Relaxed point defects in Mg3SSe2 (P-3m1)

Each is one defect in a periodic cell, named by the atoms that it adds and removes. Nearby atoms may have rearranged, and its site needn't be the most stable one. Unless it was free, the lattice is the bulk crystal's, which may come from another functional.

Li in place of one Mg atom (LiMg26S9Se18, charge +1), relaxed in r2SCAN+rVV10:
54
Lattice="-11.3854 0 0 -5.6927 -9.8601 0 -5.6927 3.2867 9.2997" pbc="T T T"
S -13.288 -3.3 0.007
S -9.484 -3.302 0.007
S -5.694 -3.254 0.022
S -13.332 -9.814 0.062
S -9.441 -9.815 0.062
Li -5.694 -7.343 1.167
Mg -13.242 -7.59 1.333
Mg -9.532 -7.589 1.331
Mg -13.182 -1.124 1.414
Mg -9.593 -1.126 1.414
Mg -11.387 -4.407 1.477
Mg -7.597 -4.372 1.462
Mg -3.789 -4.371 1.464
Mg -5.693 -1.097 1.477
Se -18.341 -8.73 3.015
Se -15.817 -8.736 3.021
Se -13.331 -5.576 3.046
Se -9.44 -5.575 3.046
Se -11.385 -8.763 3.052
Se -5.694 -5.315 3.076
Se -11.389 -2.3 3.091
Se -7.662 -2.075 3.072
Se -3.725 -2.075 3.073
Mg -11.385 -6.581 4.65
Mg -18.875 -6.525 4.666
Mg -15.284 -6.525 4.666
Mg -13.309 -3.341 4.651
Mg -9.465 -3.339 4.651
Mg -5.692 -3.258 4.652
Mg -15.274 -0.085 4.778
Mg -7.493 -0.087 4.781
Mg -11.388 -0.203 4.925
Se -15.123 2.146 6.144
Se -7.649 2.147 6.143
Se -18.977 -4.387 6.246
Se -15.181 -4.388 6.248
Se -11.386 -4.41 6.222
Se -17.075 -1.146 6.312
Se -13.314 -1.128 6.277
Se -9.461 -1.127 6.275
Se -11.387 2.185 6.337
Mg -20.887 -5.477 7.833
Mg -17.079 -5.483 7.832
Mg -13.27 -5.476 7.833
Mg -17.078 1.086 7.802
Mg -19.002 -2.211 7.857
Mg -15.157 -2.214 7.859
Mg -11.385 -2.216 7.86
Mg -13.308 1.097 7.869
Mg -9.465 1.097 7.868
S -5.694 3.183 9.163
S -17.08 -3.266 9.266
S -13.324 -3.253 9.262
S -9.447 -3.252 9.261

Li in place of one Mg atom (LiMg71S24Se48, charge -1), relaxed in r2SCAN+rVV10:
144
Lattice="5.6927 9.8601 -9.2997 5.6927 9.8601 9.2997 11.3854 -6.5734 -9.2997" pbc="T T T"
Se 15.161 4.369 -15.521
Mg 13.303 3.297 -13.967
Mg 17.076 3.305 -13.98
Mg 15.2 6.561 -13.982
Mg 18.959 6.565 -13.98
Mg 15.177 0.001 -13.947
Se 13.278 -1.093 -12.368
Se 11.394 2.197 -12.369
Se 15.184 2.187 -12.357
Se 13.285 5.483 -12.359
Se 17.082 5.475 -12.356
Se 15.176 8.76 -12.359
Se 18.981 8.763 -12.357
Mg 13.286 1.091 -10.773
Mg 11.389 4.383 -10.775
Mg 15.182 4.38 -10.778
Mg 9.483 7.673 -10.767
Mg 13.283 7.668 -10.773
Mg 17.08 7.668 -10.777
Mg 18.981 10.955 -10.772
Mg 11.386 -2.214 -10.735
S 11.384 0.004 -9.3
S 9.49 3.283 -9.302
S 13.284 3.289 -9.302
S 7.598 6.563 -9.296
S 11.387 6.574 -9.299
S 15.181 6.573 -9.299
S 9.491 9.858 -9.296
S 13.283 9.857 -9.299
S 17.076 9.857 -9.302
Li 11.388 -4.37 -7.811
Mg 9.502 -1.136 -7.831
Mg 13.269 -1.133 -7.828
Mg 7.59 2.189 -7.829
Mg 11.386 2.185 -7.827
Mg 15.181 2.19 -7.829
Mg 9.486 5.476 -7.829
Mg 13.283 5.475 -7.828
Mg 17.078 5.477 -7.827
Mg 7.566 8.795 -7.825
Mg 11.38 8.766 -7.823
Mg 15.181 8.765 -7.828
Mg 18.977 8.763 -7.828
Mg 13.283 12.052 -7.83
Mg 17.083 12.052 -7.828
Mg 20.899 12.082 -7.828
Se 7.585 -2.189 -6.236
Se 11.385 -2.169 -6.221
Se 9.482 1.092 -6.247
Se 13.288 1.094 -6.247
Se 7.589 4.381 -6.236
Se 11.383 4.378 -6.241
Se 15.182 4.384 -6.239
Se 5.694 7.661 -6.233
Se 9.484 7.659 -6.241
Se 13.284 7.667 -6.242
Se 17.076 7.665 -6.238
Se 7.611 10.943 -6.214
Se 11.391 10.963 -6.241
Se 15.182 10.959 -6.24
Se 18.979 10.951 -6.247
Se 17.078 14.247 -6.248
Mg 5.697 -3.288 -4.652
Mg 7.592 -0.005 -4.652
Mg 11.387 -0.023 -4.667
Mg 9.487 3.278 -4.653
Mg 13.283 3.281 -4.652
Mg 11.386 6.573 -4.651
Mg 9.474 9.867 -4.664
Mg 13.283 9.858 -4.652
Mg 17.082 9.862 -4.652
Mg 15.187 13.151 -4.653
Mg 15.177 0.001 -4.648
Mg 5.689 3.282 -4.648
Mg 7.588 6.573 -4.647
Mg 15.178 6.574 -4.644
Mg 11.384 13.149 -4.647
Se 5.692 -1.096 -3.06
Se 3.794 2.183 -3.065
Se 7.587 2.183 -3.063
Se 11.384 2.179 -3.069
Se 15.175 2.192 -3.069
Se 5.688 5.47 -3.056
Se 9.488 5.474 -3.063
Se 13.283 5.471 -3.069
Se 17.076 5.479 -3.057
Se 7.587 8.76 -3.059
Se 11.384 8.765 -3.064
Se 15.186 8.768 -3.069
Se 9.49 12.055 -3.059
Se 13.286 12.052 -3.065
Se 11.388 15.346 -3.055
Se 15.185 15.344 -3.063
Mg 5.687 1.096 -1.468
Mg 9.488 1.092 -1.474
Mg 3.782 4.374 -1.462
Mg 7.589 4.376 -1.471
Mg 11.392 4.378 -1.477
Mg 5.69 7.668 -1.472
Mg 9.487 7.669 -1.473
Mg 13.291 7.664 -1.468
Mg 7.594 10.953 -1.477
Mg 11.385 10.956 -1.473
Mg 15.186 10.952 -1.477
Mg 9.487 14.243 -1.472
Mg 13.287 14.245 -1.472
Mg 11.385 17.544 -1.462
Mg 1.875 1.107 -1.432
Mg 15.202 4.391 -1.435
S 1.944 3.312 -0.026
S 5.704 3.283 0.004
S 9.492 3.286 -0.002
S 13.279 3.286 0
S 3.801 6.581 0.004
S 7.588 6.569 0.001
S 11.373 6.568 -0.002
S 15.133 6.6 -0.036
S 5.696 9.863 0.003
S 9.486 9.861 0.004
S 13.28 9.873 -0.002
S 7.588 13.141 0.003
S 11.387 13.15 0.001
S 9.483 16.422 0.004
S 11.386 19.665 -0.026
Mg 3.755 2.195 1.475
Mg 5.69 5.475 1.472
Mg 9.489 5.478 1.471
Mg 13.325 5.484 1.469
Mg 7.589 8.762 1.473
Mg 11.39 8.76 1.464
Mg 9.489 12.052 1.472
Mg 11.385 15.34 1.472
Se 3.802 4.384 3.066
Se 7.59 4.382 3.063
Se 5.694 7.67 3.064
Se 9.489 7.671 3.061
Se 7.59 10.955 3.062
Se 11.384 10.952 3.06
Se 9.486 14.238 3.064
Mg 7.591 6.577 4.652
Mg 5.692 9.859 4.657
Mg 9.488 9.859 4.652
Mg 7.59 13.147 4.657
Se 7.597 8.768 6.234
